Relaxed surfaces of Cu2GaAlSe2S2 (C2)

Miller indices refer to the conventional cell with roughly a = 7.8 Å, b = 10.9 Å, c = 5.5 Å, beta = 134.9°. A slab's termination, or an adsorbate's site, needn't be the most stable one. Unless it was free, the lattice is the bulk crystal's, which may come from another functional.

A (11-1) slab (3 Al, 6 Cu, 3 Ga, 6 S and 6 Se atoms), relaxed in r2SCAN with the first 8 atoms held:
24
Lattice="5.4369 0 0 -2.7172 6.0469 0 0 0 28.0351" pbc="T T F"
S 4.083 0.452 11.942
Ga 0 4.715 12.519
Se 1.391 2.854 13.125
Al -0.001 0.998 13.698
S -1.365 5.307 14.298
Cu 2.717 3.61 15.02
Se 4.044 1.636 15.532
Cu -0.001 5.731 16.093
S 4.071 2.895 7.173
Se 1.44 5.273 8.006
Ga 3.095 1.284 8.288
Al 0.017 3.521 8.783
S 1.264 1.704 9.522
Cu 2.563 6.004 10.029
Se -1.375 4.144 10.647
Cu 2.75 2.177 11.194
S 1.373 4.05 16.817
Ga 0.025 2.266 17.368
Se 1.35 0.348 17.997
Al 2.6 4.588 18.696
S 3.982 2.772 19.102
Cu 3.132 0.645 19.504
Cu 0.013 3.982 20.095
Se 1.722 5.242 20.794

A (100) slab (4 Al, 8 Cu, 4 Ga, 8 S and 8 Se atoms), relaxed in r2SCAN:
32
Lattice="5.4607 0 0 0 10.7908 0 0 0 25.0783" pbc="T T F"
Se 1.222 1.401 6.905
S 4.297 4.347 6.906
Al 5.403 3.009 8.148
Cu 2.849 4.577 8.444
Ga 2.403 0.691 8.687
Cu 5.379 8.531 9.573
Se 3.911 6.832 9.676
Se 4.26 1.498 9.806
S 1.246 4.07 9.793
S 1.633 9.709 9.947
Cu 2.742 2.902 11.048
Ga 5.451 5.521 11.052
Cu 5.448 10.713 11.242
Al 2.845 8.287 11.266
S 4.097 4.181 12.417
Se 1.384 1.503 12.548
Se 1.34 6.898 12.53
S 4.088 9.576 12.661
Al 5.34 2.891 13.813
Cu 2.737 5.318 13.836
Ga 2.734 0.126 14.026
Cu 5.443 8.298 14.03
S 1.091 4.313 15.132
Se 3.925 6.894 15.272
S 1.478 9.466 15.286
Se 4.274 1.437 15.402
Cu 2.806 3.136 15.505
Ga 0.322 6.086 16.391
Cu 5.336 9.972 16.634
Al 2.782 8.405 16.93
Se 1.503 6.796 18.174
S 3.888 9.743 18.172

A (11-1) slab (3 Al, 6 Cu, 3 Ga, 6 S and 6 Se atoms), relaxed in r2SCAN with the first 8 atoms held:
24
Lattice="5.4369 0 0 -2.7172 6.0469 0 0 0 28.035" pbc="T T F"
Cu 2.717 3.61 11.942
Se 4.044 1.636 12.455
Cu -0.001 5.731 13.015
S 1.363 4.033 13.738
Ga -0.002 2.25 14.314
Se 1.388 0.388 14.92
Al 2.716 4.579 15.493
S 4.069 2.842 16.093
Se -1.016 4.067 7.217
Cu 2.762 5.393 7.904
Cu 3.131 2.605 8.513
S 4.008 0.511 8.928
Ga -0.122 4.702 9.334
Se 1.358 2.887 10.04
Al 0.02 0.984 10.64
S -1.358 5.294 11.225
Cu 2.76 1.113 16.87
Se 1.336 5.155 17.346
Cu -0.196 3.31 18.024
S 1.258 1.583 18.504
Ga 2.728 5.759 19.246
Al 3.138 1.964 19.632
Se -1.289 4.027 20.04
S 4.058 0.421 20.842

A (110) slab (3 Al, 6 Cu, 3 Ga, 6 S and 6 Se atoms), relaxed in r2SCAN with the first 10 atoms held:
24
Lattice="5.4607 0 0 2.7291 6.0415 0 0 0 28.1911" pbc="T T F"
Se 4.11 3.187 11.41
Cu 2.728 5.113 11.925
S 1.409 0.747 12.61
Cu 5.458 2.417 13.284
Se 6.807 4.381 13.78
Al 2.728 0.213 14.394
S 4.047 1.965 15.027
Ga 2.727 3.768 15.647
Se 4.107 5.633 16.266
Cu 5.457 1.518 16.781
S 4.423 4.498 7.572
Cu 2.857 3.143 8.009
Cu 2.948 5.626 8.796
Se 1.232 1.864 8.918
Al 5.389 3.841 9.463
S 6.73 5.554 10.219
Ga 2.703 1.353 10.788
S 6.874 3.195 17.464
Cu 5.442 4.838 18.162
Se 4.016 0.813 18.602
Al 2.697 2.744 19.32
Ga 0.408 0.371 19.979
S 4.091 4.401 19.951
Se 1.404 2.071 21.167

A (001) slab (3 Al, 6 Cu, 3 Ga, 6 S and 6 Se atoms), relaxed in r2SCAN with the first 8 atoms held:
24
Lattice="6.6294 0 0 -2.1528 6.2701 0 0 0 23.8139" pbc="T T F"
S 3.248 2.448 10.924
Cu 3.075 0.161 10.952
Al 5.388 3.243 10.952
S -1.185 5.525 10.98
Ga 6.53 0.051 12.879
Se -0.09 2.452 12.89
Cu 2.255 3.102 12.879
Se 2.109 5.531 12.867
S -1.18 5.596 6.803
S 3.141 2.424 7.17
Cu 5.074 3.564 7.581
Al 2.707 0.283 7.672
Cu -1.884 6.177 8.869
Se -0.101 2.375 9.037
Ga 2.136 3.254 9.038
Se 2.256 5.641 9.027
S -1.113 5.53 14.729
Al 3.158 0.138 14.829
S 3.278 2.418 14.815
Cu -1.078 3.193 15.041
Cu 6.299 0.294 16.134
Ga 1.674 3.326 16.153
Se 2.068 5.585 16.79
Se -0.176 2.385 17.12

A (20-1) slab (3 Al, 6 Cu, 3 Ga, 6 S and 6 Se atoms), relaxed in r2SCAN with the first 8 atoms held:
24
Lattice="6.6304 0 0 -2.1505 6.2719 0 0 0 23.8403" pbc="T T F"
S 2.107 0.849 10.922
Ga 6.55 0.078 10.958
Cu 2.276 3.131 10.958
S 4.379 4.031 10.994
Se 1.042 4.036 12.85
Cu 3.095 0.188 12.884
Se 5.42 0.882 12.918
Al 5.409 3.271 12.884
S 4.401 3.969 6.818
S 2.201 0.855 7.173
Ga 2.604 3.048 7.639
Cu -1.872 5.999 7.578
Cu 5.109 3.38 8.885
Al 3.165 0.068 9.042
Se 5.405 0.912 9.014
Se 0.932 3.956 9.051
S 4.312 4.055 14.714
S 2.053 0.865 14.824
Ga 2.158 3.171 14.827
Cu 6.368 0.115 15.076
Cu -0.964 3.017 16.117
Al 1.545 6.255 16.088
Se 1.112 4.034 16.792
Se 5.484 0.935 17.146

A (20-1) slab (6 Al, 12 Cu, 6 Ga, 12 S and 12 Se atoms), relaxed in r2SCAN:
48
Lattice="7.7076 0 0 0 10.7908 0 0 0 25.768" pbc="T T F"
S 5.832 9.583 6.803
S 1.995 9.573 7.255
Cu 7.666 10.4 7.654
Ga 4.045 10.29 7.804
Se 3.87 1.751 8.781
Se 7.589 6.9 8.773
Cu 5.741 8.517 8.844
Se 3.841 6.915 8.906
Al 1.79 8.167 9.031
Se 7.675 1.54 9.094
Cu 1.938 2.635 9.738
Al 5.694 2.361 10.146
Cu 3.926 0.194 10.75
Cu 0.062 5.671 10.754
Ga 3.852 5.652 10.881
S 5.865 9.683 10.937
Ga 0.18 0.065 11.016
S 5.819 4.415 10.966
S 2.038 9.548 10.956
S 1.933 4.356 11.098
Se 3.832 1.566 12.821
Cu 5.785 2.992 12.751
Se 0.022 6.963 12.834
Al 5.817 8.426 12.828
Se 0.029 1.568 12.934
Al 1.941 3.031 12.94
Se 3.926 6.962 12.947
Cu 1.973 8.387 13.017
S 5.826 9.751 14.67
S 5.72 4.153 14.812
S 1.893 4.288 14.831
Ga 7.578 5.46 14.752
S 1.94 9.811 14.802
Ga 3.906 0.257 14.887
Cu 7.696 0.276 15.014
Cu 3.832 5.589 15.018
Al 2.064 7.756 15.622
Cu 5.82 8.031 16.03
Al 5.968 2.771 16.737
Se 0.083 6.936 16.674
Se 3.917 1.52 16.862
Cu 2.017 3.122 16.924
Se 0.169 1.505 16.995
Se 3.888 7.147 16.987
Ga 3.713 4.895 17.964
Cu 0.093 5.004 18.114
S 5.763 4.177 18.513
S 1.926 4.188 18.965
